Relaxed point defects in Ga3Al4SbAs6 (C2)

Each is one defect in a periodic cell, named by the atoms that it adds and removes. Nearby atoms may have rearranged, and its site needn't be the most stable one. Unless it was free, the lattice is the bulk crystal's, which may come from another functional.

One interstitial H atom (Al24As36Ga18HSb6, charge +1), loosely relaxed in r2SCAN:
85
Lattice="6.4134 -8.6096 0.0023 6.4134 8.6096 0.0023 -2.5589 0 17.9624" pbc="T T T"
Ga 6.409 -3.117 0.005
Sb 4.502 -1.468 0.672
Sb 10.906 1.406 0.677
Sb 4.419 4.312 0.693
H 6.744 2.049 1.124
Ga 2.485 -2.911 1.481
Ga 8.973 -0.124 1.464
Ga 2.462 2.773 1.468
As 7.041 -4.336 2.048
As 7.045 7.163 2.044
As 7.13 1.241 2.345
Ga 5.138 -5.709 2.728
Ga 5.178 5.768 2.747
Ga 5.079 -0.033 2.782
As 3.202 -4.323 3.352
As 9.631 -1.493 3.37
As 3.188 1.409 3.365
Al 7.683 -2.888 3.943
Al 1.259 -0.002 3.948
Al 7.722 2.912 4.066
As 5.759 -7.192 4.586
As 5.768 -1.485 4.629
As 5.767 4.286 4.614
Al 3.828 -2.874 5.241
Al 10.258 0.002 5.231
Al 3.835 2.875 5.234
As 8.319 -4.326 5.833
As 1.903 -1.454 5.83
As 8.336 1.4 5.889
Al 6.402 -5.748 6.473
Al 6.403 -0.013 6.503
Al 6.408 5.738 6.5
As 4.482 -4.333 7.102
As 4.484 1.414 7.097
As 4.485 7.157 7.099
Al 8.974 -2.873 7.72
Al 2.558 -0.005 7.718
Al 8.983 2.862 7.764
As 0.641 1.416 8.343
As 7.062 -1.457 8.377
As 7.064 4.286 8.375
Ga 5.132 -2.878 8.985
Ga 5.135 2.864 8.985
Ga 5.135 8.606 8.986
As 3.211 -1.451 9.598
As 9.63 1.413 9.633
As 3.212 4.292 9.596
Al 1.285 2.878 10.211
Al 1.296 -2.868 10.252
Al 7.709 -0.004 10.258
As 5.784 -4.32 10.872
As 5.788 1.421 10.874
As 5.788 7.163 10.873
Al 3.863 -5.738 11.499
Al 3.861 -0.001 11.474
Al 3.86 5.744 11.474
As 1.954 -4.312 12.142
As 8.367 -1.45 12.144
As 1.941 1.425 12.08
Al 6.43 -2.854 12.738
Al 0.017 0.031 12.728
Al 6.433 2.891 12.737
As 4.507 -7.183 13.383
As 4.502 -1.449 13.363
As 4.504 4.298 13.36
Al 2.559 2.894 13.936
Al 2.588 -2.862 14.028
Al 9.006 0.005 14.025
As 7.067 -4.318 14.61
As 0.67 -1.434 14.592
As 7.079 1.418 14.601
Ga 5.123 -5.695 15.238
Ga 5.145 0.04 15.207
Ga 5.129 5.818 15.191
As 3.18 1.378 15.786
As 3.221 -4.325 15.921
As 3.221 7.159 15.92
Ga 7.749 -2.893 16.481
Ga 1.33 -0.061 16.503
Ga 7.785 2.792 16.486
Sb 5.736 -1.451 17.282
Sb -0.655 1.403 17.283
Sb 5.832 4.342 17.251
Ga 3.695 2.96 17.492
Ga 3.846 8.378 17.961

One interstitial H atom (Al24As36Ga18HSb6, charge -1), loosely relaxed in r2SCAN:
85
Lattice="6.4134 -8.6096 0.0023 6.4134 8.6096 0.0023 -2.5589 0 17.9624" pbc="T T T"
Ga 6.424 2.669 0.008
Ga 6.46 8.369 0.064
Sb 10.927 1.396 0.648
Sb 4.499 -1.468 0.669
Sb 4.53 4.324 0.685
Ga 2.522 2.847 1.442
Ga 2.446 -2.854 1.502
Ga 8.918 -0.044 1.46
As 7.052 -4.323 2.04
As 7.064 1.427 2.04
As 0.688 -1.313 2.182
Ga 5.135 -5.705 2.684
Ga 5.171 0.037 2.704
Ga 5.212 5.848 2.729
As 3.202 -4.332 3.321
As 9.611 -1.456 3.343
As 3.261 1.446 3.297
Al 7.682 -2.862 3.937
Al 7.68 2.89 3.938
Al 1.396 0.228 4.313
As 5.703 -7.146 4.587
As 5.766 -1.444 4.591
As 5.752 4.294 4.572
Al 3.862 -2.91 5.204
Al 10.236 0.017 5.209
Al 3.829 2.872 5.202
As 8.316 -4.315 5.827
As 1.901 -1.624 5.82
H 1.91 1.103 5.841
As 8.317 1.43 5.828
Al 6.407 -5.752 6.484
Al 6.413 0.006 6.483
Al 6.375 5.686 6.481
As 4.491 -4.313 7.108
As 4.534 1.458 7.088
As 4.478 7.163 7.088
Al 2.44 0.189 7.381
Al 8.963 -2.869 7.715
Al 8.972 2.883 7.714
As 7.055 -1.441 8.371
As 0.586 1.454 8.401
As 7.057 4.294 8.384
Ga 5.065 -2.809 8.98
Ga 11.52 0.003 8.993
Ga 5.14 2.868 8.998
As 3.155 -1.321 9.475
As 9.604 1.437 9.612
As 3.204 4.298 9.608
Al 1.327 -2.808 10.214
Al 7.694 0.012 10.255
Al 1.267 2.897 10.259
As 5.764 -4.271 10.871
As 5.773 1.429 10.892
As 5.778 7.17 10.875
Al 3.825 -0.001 11.436
Al 3.855 -5.715 11.485
Al 3.855 5.748 11.493
As 1.95 -4.278 12.118
As 1.942 1.447 12.143
As 8.366 -1.426 12.154
Al 0.013 0.029 12.744
Al 6.437 2.908 12.743
Al 6.422 -2.832 12.753
As 4.503 -7.164 13.369
As 4.491 -1.417 13.355
As 4.506 4.307 13.382
Al 2.589 -2.845 14.025
Al 9.007 0.03 14.05
Al 2.587 2.891 14.035
As 7.079 -4.299 14.618
As 0.665 -1.433 14.614
As 7.076 1.446 14.618
Ga 5.132 -5.686 15.24
Ga 5.124 0.059 15.232
Ga 5.132 5.794 15.249
As 3.231 -4.306 15.912
As 3.233 1.441 15.925
As 3.249 7.186 15.94
Ga 7.797 -2.901 16.506
Ga 1.374 -0.035 16.507
Ga 7.775 2.844 16.511
Sb 5.777 -1.453 17.281
Sb -0.631 1.423 17.284
Sb 5.778 4.313 17.317
Ga 3.863 -3.089 17.963

One interstitial H atom (Al24As36Ga18HSb6, atomic moments summing to 0.5 μB), loosely relaxed in r2SCAN:
85
Lattice="6.4134 -8.6096 0.0023 6.4134 8.6096 0.0023 -2.5589 0 17.9624" pbc="T T T"
Ga 6.411 -3.088 0.006
Ga 6.398 8.4 0.002
Sb 4.501 -1.446 0.673
Sb 10.882 1.414 0.674
Sb 4.483 4.284 0.653
H 6.786 1.841 0.951
Ga 2.482 -2.914 1.448
Ga 8.968 -0.131 1.512
Ga 2.503 2.808 1.464
As 7.051 -4.327 2.041
As 7.04 7.159 2.039
As 7.172 1.173 2.479
Ga 5.138 -5.697 2.713
Ga 5.189 5.723 2.729
Ga 5.107 -0.035 2.803
As 3.194 -4.321 3.342
As 9.661 -1.526 3.376
As 3.195 1.408 3.359
Al 7.684 -2.881 3.939
Al 1.258 0.003 3.931
Al 7.737 2.885 4.085
As 5.753 -7.19 4.572
As 5.753 -1.509 4.648
As 5.784 4.27 4.623
Al 3.816 -2.891 5.243
Al 10.252 0 5.222
Al 3.836 2.873 5.225
As 8.317 -4.328 5.831
As 1.898 -1.452 5.822
As 8.358 1.408 5.938
Al 6.392 -5.746 6.456
Al 6.411 -0.01 6.493
Al 6.407 5.737 6.495
As 4.474 -4.337 7.114
As 4.486 1.414 7.094
As 4.486 7.159 7.098
Al 8.97 -2.868 7.711
Al 2.555 -0.004 7.706
Al 8.99 2.859 7.804
As 0.635 1.419 8.324
As 7.062 -1.449 8.379
As 7.064 4.292 8.381
Ga 5.129 -2.869 8.984
Ga 5.131 2.867 8.981
Ga 5.133 8.607 8.983
As 3.205 -1.443 9.594
As 3.208 4.301 9.589
As 9.636 1.412 9.665
Al 1.274 2.885 10.185
Al 1.293 -2.863 10.256
Al 7.705 0 10.266
As 5.783 -4.311 10.871
As 5.782 1.428 10.874
As 5.785 7.171 10.872
Al 3.866 -5.731 11.519
Al 3.849 0.011 11.473
Al 3.856 5.752 11.473
As 1.925 1.444 12.05
As 1.95 -4.307 12.145
As 8.363 -1.441 12.149
Al 6.424 -2.846 12.743
Al 0.018 0.042 12.726
Al 6.424 2.898 12.743
As 4.509 -7.174 13.396
As 4.497 -1.442 13.354
As 4.496 4.312 13.354
Al 2.539 2.912 13.913
Al 2.583 -2.851 14.033
Al 8.997 0.021 14.036
As 7.061 -4.296 14.616
As 0.663 -1.423 14.584
As 7.068 1.431 14.606
Ga 5.112 0.062 15.203
Ga 5.123 5.831 15.197
Ga 5.127 -5.681 15.251
As 3.154 1.41 15.719
As 3.22 -4.312 15.925
As 3.212 7.174 15.922
Ga 7.74 -2.88 16.51
Ga 1.347 -0.041 16.485
Ga 7.76 2.829 16.494
Sb 5.78 4.339 17.228
Sb 5.731 -1.415 17.289
Sb -0.647 1.413 17.292
Ga 3.772 2.765 17.605
